Relaxed crystal structures

Y2BeO4 (Pnma), relaxed in r2SCAN+rVV10:
{"group": "Pnma", "cell": {"a": 10.389, "b": 3.528, "c": 9.826}, "sites": [["Y", "4c", 0.0899, 0.25, 0.1741], ["Y", "4c", 0.1157, 0.25, 0.5893], ["Be", "4c", 0.1967, 0.25, 0.8741], ["O", "4c", 0.0151, 0.25, 0.3841], ["O", "4c", 0.0476, 0.25, 0.8538], ["O", "4c", 0.2524, 0.25, 0.0176], ["O", "4c", 0.2797, 0.25, 0.7435]]}

SrY2S4 (Pnma), relaxed in r2SCAN+rVV10:
{"group": "Pnma", "cell": {"a": 11.961, "b": 3.98, "c": 14.302}, "sites": [["Sr", "4c", 0.2426, 0.25, 0.1619], ["Y", "4c", 0.0685, 0.25, 0.39], ["Y", "4c", 0.0808, 0.25, 0.8991], ["S", "4c", 0.0859, 0.25, 0.5788], ["S", "4c", 0.2922, 0.25, 0.8249], ["S", "4c", 0.3691, 0.25, 0.5268], ["S", "4c", 0.4778, 0.25, 0.284]]}

CaRh2O4 (Pnma), relaxed in r2SCAN+rVV10:
{"group": "Pnma", "cell": {"a": 8.989, "b": 3.11, "c": 10.739}, "sites": [["Ca", "4c", 0.2348, 0.25, 0.1607], ["Rh", "4c", 0.0531, 0.25, 0.3837], ["Rh", "4c", 0.0913, 0.25, 0.9018], ["O", "4c", 0.0882, 0.25, 0.5735], ["O", "4c", 0.3069, 0.25, 0.8319], ["O", "4c", 0.3813, 0.25, 0.5275], ["O", "4c", 0.4598, 0.25, 0.2887]]}

CaY2S4 (Pnma), relaxed in r2SCAN+rVV10:
{"group": "Pnma", "cell": {"a": 12.942, "b": 3.884, "c": 13.075}, "sites": [["Ca", "4c", 0.1303, 0.25, 0.0821], ["Y", "4c", 0.3541, 0.25, 0.297], ["Y", "4c", 0.392, 0.25, 0.9163], ["S", "4c", 0.0284, 0.25, 0.8827], ["S", "4c", 0.2438, 0.25, 0.475], ["S", "4c", 0.2823, 0.25, 0.7363], ["S", "4c", 0.4663, 0.25, 0.1175]]}

PbSc2Se4 (Pnma), relaxed in r2SCAN+rVV10:
{"group": "Pnma", "cell": {"a": 12.269, "b": 3.908, "c": 14.26}, "sites": [["Pb", "4c", 0.2457, 0.25, 0.177], ["Sc", "4c", 0.0541, 0.25, 0.388], ["Sc", "4c", 0.0836, 0.25, 0.9073], ["Se", "4c", 0.0914, 0.25, 0.5721], ["Se", "4c", 0.2979, 0.25, 0.8434], ["Se", "4c", 0.3765, 0.25, 0.533], ["Se", "4c", 0.464, 0.25, 0.2845]]}

Sr3InP3 (Pnma), relaxed in r2SCAN+rVV10:
{"group": "Pnma", "cell": {"a": 12.821, "b": 4.321, "c": 13.836}, "sites": [["Sr", "4c", 0.0738, 0.25, 0.1043], ["Sr", "4c", 0.2743, 0.25, 0.2933], ["Sr", "4c", 0.3562, 0.25, 0.0031], ["In", "4c", 0.0522, 0.25, 0.7018], ["P", "4c", 0.0471, 0.25, 0.357], ["P", "4c", 0.0948, 0.25, 0.8847], ["P", "4c", 0.2413, 0.25, 0.6284]]}
